Relaxed crystal structures

Cs4CdSe3 (P-6), relaxed in r2SCAN:
{"group": "P-6", "cell": {"a": 9.073, "c": 4.695}, "sites": [["Cd", "1a", 0, 0, 0], ["Se", "3j", 0.249, -0.0641, 0], ["Cs", "1d", "1/3", "2/3", 0.5], ["Cs", "3k", -0.279, 0.0908, 0.5]]}

Cs4Cd2TeSe3 (Cm), relaxed in r2SCAN+rVV10:
{"group": "Im", "cell": {"a": 7.674, "b": 7.046, "c": 14.65, "beta": 87.2}, "sites": [["Cd", "4b", 0, 0.2542, 0], ["Te", "2a", 0.1907, 0, 0.1104], ["Se", "2a", 0.8236, 0, 0.9025], ["Se", "2a", 0.3073, 0, 0.6031], ["Se", "2a", 0.6955, 0, 0.4005], ["Cs", "2a", 0.1671, 0, 0.3701], ["Cs", "2a", 0.8347, 0, 0.6494], ["Cs", "2a", 0.3422, 0, 0.8499], ["Cs", "2a", 0.6776, 0, 0.1548]]}

Cs4CaCdSe4 (I222), relaxed in r2SCAN+rVV10:
{"group": "I222", "cell": {"a": 7.724, "b": 14.439, "c": 6.996}, "sites": [["Cd", "2a", 0, 0, 0], ["Ca", "2c", 0, 0, 0.5], ["Se", "8k", 0.1945, 0.1037, 0.238], ["Cs", "8k", 0.1569, 0.3519, 0.2525]]}

Cs4SrCdSe4 (I222), relaxed in r2SCAN+rVV10:
{"group": "I222", "cell": {"a": 7.782, "b": 14.44, "c": 7.179}, "sites": [["Cd", "2a", 0, 0, 0], ["Sr", "2c", 0, 0, 0.5], ["Se", "8k", 0.1989, 0.1056, 0.2251], ["Cs", "8k", 0.1549, 0.3522, 0.2531]]}

Cs4MgCdSe4 (I222), relaxed in r2SCAN+rVV10:
{"group": "I222", "cell": {"a": 7.568, "b": 14.388, "c": 6.83}, "sites": [["Cd", "2a", 0, 0, 0], ["Mg", "2c", 0, 0, 0.5], ["Se", "8k", 0.1857, 0.1001, 0.2586], ["Cs", "8k", 0.162, 0.3519, 0.2551]]}

Cs4CaCdSe4 (Pban), relaxed in r2SCAN+rVV10:
{"group": "Pban", "origin": 1, "cell": {"a": 7.722, "b": 14.444, "c": 6.998}, "sites": [["Cd", "2a", 0, 0, 0], ["Ca", "2d", 0, 0, 0.5], ["Se", "8m", 0.1945, 0.1036, 0.2382], ["Cs", "8m", 0.1571, 0.3518, 0.2465]]}

Cs4CaCdSe4 (I-4), relaxed in r2SCAN+rVV10:
{"group": "I-4", "cell": {"a": 7.425, "c": 13.622}, "sites": [["Cd", "2a", 0, 0, 0], ["Ca", "2c", 0, 0.5, 0.25], ["Se", "8g", 0.1563, 0.2375, 0.1243], ["Cs", "8g", 0.637, 0.2406, 0.1218]]}
